Relaxed surfaces of KBa3Nb2Hf2O12 (P4/mmm)

Miller indices refer to the conventional cell with roughly a = 4.1 Å, c = 16.4 Å. A slab's termination, or an adsorbate's site, needn't be the most stable one. Unless it was free, the lattice is the bulk crystal's, which may come from another functional.

A (001) slab (3 Ba, 2 Hf, 1 K, 2 Nb and 12 O atoms, net moment 0.9 μB), relaxed in r2SCAN+rVV10 with the first 10 atoms held:
20
Lattice="4.104 0 0 0 4.104 0 0 0 30.2682" pbc="T T F"
Ba 0 0 11.914
O 2.052 2.052 11.916
O 2.052 0 14.023
O 0 2.052 14.023
Hf 2.052 2.052 14.024
Ba 0 0 16.117
O 2.052 2.052 16.117
O 2.052 0 18.211
O 0 2.052 18.211
Hf 2.052 2.052 18.21
K 0 0 7.848
O 2.052 2.052 7.958
Nb 2.052 2.052 9.775
O 2.052 0 9.939
O 0 2.052 9.939
O 2.052 2.052 20.334
Ba 0 0 20.354
O 2.052 0 22.342
O 0 2.052 22.342
Nb 2.052 2.052 22.291

A (001) slab (6 Ba, 4 Hf, 2 K, 4 Nb and 24 O atoms, net moment 1.2 μB), relaxed in r2SCAN+rVV10:
40
Lattice="4.104 0 0 0 8.208 0 0 0 32.2338" pbc="T T F"
O 2.052 6.323 7.919
K 0 7.957 7.877
Nb 2.052 6.061 9.674
O 2.052 0.104 9.802
O 0 2.044 9.913
O 2.052 4.058 9.886
O 0 6.136 9.943
Nb 2.052 2.059 10.024
O 2.052 2.051 11.931
Ba 0 4.164 11.881
O 2.052 6.204 11.903
Ba 0 8.139 11.869
O 2.052 0.016 14.02
O 0 2.067 14.025
O 2.052 4.113 13.993
O 0 6.165 14.036
Hf 2.052 6.169 13.974
Hf 2.052 2.061 14.077
Ba 0 0.011 16.118
O 2.052 2.067 16.125
Ba 0 4.115 16.116
O 2.052 6.171 16.109
O 2.052 0.009 18.24
O 0 2.061 18.198
O 2.052 4.12 18.214
O 0 6.171 18.209
Hf 2.052 6.165 18.157
Hf 2.052 2.065 18.259
O 2.052 2.1 20.331
O 2.052 6.155 20.302
Ba 0 0.06 20.353
Ba 0 4.035 20.365
Nb 2.052 6.163 22.21
O 0 2.032 22.291
O 0 6.148 22.321
O 2.052 8.162 22.348
O 2.052 4.208 22.432
Nb 2.052 1.957 22.56
O 2.052 2.219 24.315
K 0 3.853 24.357

A (100) slab (9 Ba, 6 Hf, 3 K, 6 Nb and 36 O atoms, net moment 1.3 μB), relaxed in r2SCAN+rVV10 with the first 20 atoms held:
60
Lattice="4.104 0 0 0 16.4338 0 0 0 26.06" pbc="T T F"
K 0 0 12.004
O 2.052 2.037 12.004
Ba 0 4.014 12.004
O 2.052 6.123 12.004
Ba 0 8.217 12.004
O 2.052 10.311 12.004
Ba 0 12.42 12.004
O 2.052 14.396 12.004
O 2.052 0 14.056
O 0 2.037 14.056
Nb 2.052 1.966 14.056
O 2.052 4.016 14.056
O 0 6.123 14.056
Hf 2.052 6.124 14.056
O 2.052 8.217 14.056
O 0 10.311 14.056
Hf 2.052 10.31 14.056
O 2.052 12.418 14.056
O 0 14.396 14.056
Nb 2.052 14.468 14.056
O 2.052 6.123 7.846
O 2.052 10.311 7.846
K 0 0 8.006
O 2.052 2.164 8.035
Ba 0 4.04 8.013
Ba 0 8.217 7.956
Ba 0 12.394 8.013
O 2.052 14.27 8.035
O 2.052 0 9.935
Nb 2.052 1.97 9.933
O 0 6.15 9.912
Hf 2.052 6.128 9.878
O 2.052 8.217 9.914
O 0 10.284 9.912
Hf 2.052 10.305 9.878
Nb 2.052 14.464 9.933
O 0 2.05 9.971
O 2.052 4.052 9.984
O 2.052 12.382 9.984
O 0 14.384 9.971
K 0 0 16.083
O 2.052 2.001 16.11
O 2.052 14.433 16.11
Ba 0 4.017 16.16
O 2.052 6.112 16.185
Ba 0 8.217 16.215
O 2.052 10.322 16.185
Ba 0 12.417 16.16
Nb 2.052 1.98 18.005
Nb 2.052 14.454 18.005
O 0 2.011 18.082
O 2.052 3.978 18.148
Hf 2.052 6.126 18.14
O 2.052 8.217 18.137
Hf 2.052 10.308 18.14
O 2.052 12.456 18.148
O 0 14.422 18.082
O 2.052 0 18.218
O 0 6.1 18.265
O 0 10.334 18.265

A (201) slab (15 Ba, 10 Hf, 5 K, 10 Nb and 60 O atoms, net moment 0.1 μB), relaxed in r2SCAN+rVV10 with the first 40 atoms held:
100
Lattice="4.104 0 0 0 33.1229 0 0 0 25.7374" pbc="T T F"
Ba 0 7.645 10.954
O 2.052 24.207 10.954
O 2.052 9.723 11.214
O 0 26.285 11.214
Hf 2.052 26.283 11.214
Ba 0 11.816 11.475
O 2.052 28.375 11.475
O 2.052 13.777 11.72
O 0 30.338 11.72
Nb 2.052 30.41 11.729
K 0 15.799 11.972
O 2.052 32.36 11.972
Nb 2.052 1.188 12.216
O 0 1.259 12.225
O 2.052 17.82 12.225
O 2.052 3.222 12.47
Ba 0 19.782 12.47
O 0 5.313 12.731
Hf 2.052 5.314 12.731
O 2.052 21.874 12.731
O 2.052 7.391 12.99
Ba 0 23.952 12.99
O 0 9.469 13.25
Hf 2.052 9.468 13.25
O 2.052 26.031 13.25
O 2.052 11.559 13.511
Ba 0 28.123 13.511
O 0 13.523 13.756
Nb 2.052 13.594 13.765
O 2.052 30.084 13.756
O 2.052 15.544 14.009
K 0 32.106 14.009
O 2.052 1.005 14.261
Nb 2.052 17.495 14.252
O 0 17.566 14.261
Ba 0 2.966 14.506
O 2.052 19.53 14.506
O 2.052 5.058 14.767
O 0 21.62 14.767
Hf 2.052 21.621 14.767
O 2.052 0.277 7.498
K 0 16.439 8.056
Nb 2.052 1.826 8.319
O 2.052 3.895 8.309
O 2.052 18.418 8.283
O 0 1.969 8.353
Ba 0 20.408 8.503
O 2.052 22.328 8.612
O 0 5.946 8.719
Hf 2.052 5.869 8.715
O 2.052 7.963 8.956
Ba 0 24.553 8.989
O 0 10.044 9.198
Hf 2.052 9.952 9.249
O 2.052 26.468 9.154
O 2.052 12.088 9.429
Ba 0 28.606 9.546
K 0 32.434 9.51
O 0 14.031 9.718
O 2.052 15.987 9.749
Nb 2.052 14.004 9.844
O 2.052 30.432 9.83
Nb 2.052 18.026 10.131
O 2.052 1.539 10.225
O 0 18.052 10.209
Ba 0 3.54 10.405
O 2.052 20.042 10.463
Hf 2.052 22.161 10.645
O 2.052 5.6 10.682
O 0 22.133 10.654
O 2.052 23.693 15.042
Ba 0 7.092 15.102
O 2.052 9.221 15.341
O 0 25.747 15.314
Hf 2.052 25.782 15.351
Ba 0 11.288 15.514
O 2.052 27.865 15.485
O 2.052 13.31 15.811
O 0 29.833 15.76
Nb 2.052 29.92 15.913
K 0 15.387 16.018
Nb 2.052 0.719 16.121
O 2.052 17.417 16.15
O 2.052 31.925 16.115
O 0 0.78 16.211
Ba 0 19.352 16.448
O 2.052 2.707 16.524
Hf 2.052 4.762 16.724
O 0 4.785 16.802
O 2.052 21.345 16.809
O 2.052 6.828 17.018
Ba 0 23.445 16.985
Hf 2.052 8.841 17.277
O 0 8.885 17.334
O 2.052 25.514 17.363
Ba 0 27.601 17.506
O 2.052 29.35 17.648
Nb 2.052 12.754 17.678
O 0 12.972 17.715
O 2.052 10.88 17.794

A (101) slab (9 Ba, 6 Hf, 3 K, 6 Nb and 36 O atoms, net moment 1.7 μB), relaxed in r2SCAN+rVV10 with the first 25 atoms held:
60
Lattice="4.104 0 0 0 16.9385 0 0 0 27.2801" pbc="T T F"
O 2.052 0.982 11.403
O 0 9.507 11.417
Hf 2.052 9.505 11.416
Ba 0 2.9 11.882
O 2.052 11.551 11.927
O 2.052 4.946 12.393
O 0 13.47 12.406
Nb 2.052 13.54 12.424
Ba 0 6.978 12.9
O 2.052 15.447 12.9
Nb 2.052 0.416 13.376
O 0 0.485 13.394
O 2.052 9.01 13.408
O 2.052 2.405 13.873
Ba 0 11.056 13.918
O 0 4.449 14.384
Hf 2.052 4.45 14.384
O 2.052 12.973 14.397
O 2.052 6.481 14.891
K 0 14.95 14.891
O 0 8.512 15.398
Hf 2.052 8.511 15.398
O 2.052 16.927 15.385
Ba 0 1.906 15.863
O 2.052 10.556 15.909
O 2.052 12.915 7.901
Ba 0 4.001 8.076
O 2.052 5.937 8.372
O 2.052 16.611 8.551
Nb 2.052 14.542 8.655
O 0 14.639 8.675
Ba 0 8.031 8.981
Nb 2.052 1.318 9.413
O 0 1.546 9.409
O 2.052 9.848 9.4
Ba 0 11.914 9.628
O 2.052 3.419 9.846
Hf 2.052 5.476 10.342
O 0 5.447 10.385
O 2.052 14.023 10.479
O 2.052 7.451 10.954
K 0 15.946 11.029
O 0 12.507 16.355
Nb 2.052 12.658 16.438
O 2.052 4.037 16.459
O 2.052 14.486 16.825
Ba 0 5.938 16.884
O 0 16.491 17.321
O 2.052 8.059 17.529
Nb 2.052 16.456 17.54
O 2.052 1.522 17.797
Ba 0 10.265 17.85
O 2.052 11.95 18.206
Hf 2.052 3.429 18.323
O 0 3.547 18.456
O 2.052 5.523 18.91
K 0 14.14 18.983
O 2.052 15.808 19.187
Hf 2.052 7.365 19.346
O 0 7.725 19.54

A (100) slab (18 Ba, 12 Hf, 6 K, 12 Nb and 72 O atoms, net moment 2.9 μB), relaxed in r2SCAN+rVV10:
120
Lattice="4.104 0 0 0 32.8677 0 0 0 28.112" pbc="T T F"
O 2.052 6.077 7.819
O 2.052 10.272 7.811
Ba 0 8.261 7.917
Ba 0 12.479 7.944
O 2.052 2.142 7.984
Ba 0 4.046 7.977
O 2.052 14.163 8.003
K 0 0.091 8.068
Hf 2.052 6.133 9.834
Hf 2.052 10.339 9.823
Nb 2.052 14.573 9.797
O 0 26.779 9.85
O 2.052 32.75 9.759
Nb 2.052 1.948 9.89
O 0 2.005 9.935
O 0 6.123 9.901
O 2.052 8.21 9.859
O 0 10.272 9.897
O 0 14.39 9.931
O 2.052 16.501 9.89
O 0 22.543 9.856
O 2.052 28.886 9.928
O 2.052 4.028 9.969
O 2.052 12.39 9.975
O 2.052 20.432 9.956
Hf 2.052 22.576 10
O 2.052 24.657 9.989
Hf 2.052 26.718 10.003
O 0 18.485 10.101
O 0 30.836 10.078
Nb 2.052 18.485 10.176
Nb 2.052 30.81 10.201
O 2.052 1.985 11.946
Ba 0 8.226 11.946
Ba 0 12.442 11.916
O 2.052 14.4 11.947
O 2.052 22.537 11.946
O 2.052 26.779 11.945
Ba 0 4.015 11.97
O 2.052 6.179 11.986
O 2.052 10.236 11.984
K 0 16.419 11.987
Ba 0 20.491 12.025
Ba 0 24.65 11.953
K 0 0.004 12.063
O 2.052 18.485 12.055
Ba 0 28.808 12.055
O 2.052 30.842 12.077
Nb 2.052 14.468 13.921
O 0 2.046 13.995
Nb 2.052 1.966 13.975
O 2.052 4.048 14.023
Hf 2.052 6.138 14.001
Hf 2.052 10.3 13.99
O 2.052 12.394 14.044
O 0 14.38 13.968
O 2.052 16.419 14.037
O 0 22.576 14.007
O 2.052 24.654 13.998
O 0 26.728 13.999
O 0 6.142 14.105
O 2.052 8.22 14.114
O 0 10.294 14.113
Nb 2.052 18.4 14.137
O 0 18.48 14.117
O 2.052 20.482 14.089
Hf 2.052 22.572 14.111
Hf 2.052 26.734 14.122
O 2.052 28.828 14.068
O 0 30.814 14.144
O 2.052 32.853 14.075
Nb 2.052 30.902 14.191
O 2.052 14.408 16.035
K 0 16.438 16.049
O 2.052 2.051 16.058
Ba 0 4.057 16.087
Ba 0 12.374 16.057
Ba 0 20.449 16.142
O 2.052 22.613 16.127
O 2.052 26.67 16.128
K 0 32.853 16.125
O 2.052 6.103 16.166
Ba 0 8.216 16.159
O 2.052 10.345 16.167
O 2.052 18.419 16.166
Ba 0 24.66 16.166
Ba 0 28.876 16.196
O 2.052 30.834 16.165
Nb 2.052 2.051 17.936
Nb 2.052 14.376 17.911
O 0 2.051 18.011
O 0 14.402 18.034
Hf 2.052 6.143 18.112
O 2.052 8.223 18.123
Hf 2.052 10.284 18.109
O 2.052 20.462 18.143
O 2.052 28.824 18.137
O 2.052 0.067 18.222
O 2.052 3.998 18.156
O 2.052 12.452 18.184
O 0 18.439 18.177
Nb 2.052 18.382 18.222
O 0 22.557 18.211
O 0 26.706 18.215
O 0 30.824 18.181
O 0 6.109 18.256
O 0 10.345 18.262
Hf 2.052 22.566 18.278
O 2.052 24.644 18.253
Hf 2.052 26.773 18.289
Nb 2.052 31.007 18.315
O 2.052 16.317 18.353
K 0 16.525 20.044
O 2.052 18.576 20.128
Ba 0 20.48 20.135
O 2.052 30.597 20.109
Ba 0 24.694 20.195
Ba 0 28.913 20.168
O 2.052 22.511 20.293
O 2.052 26.706 20.301
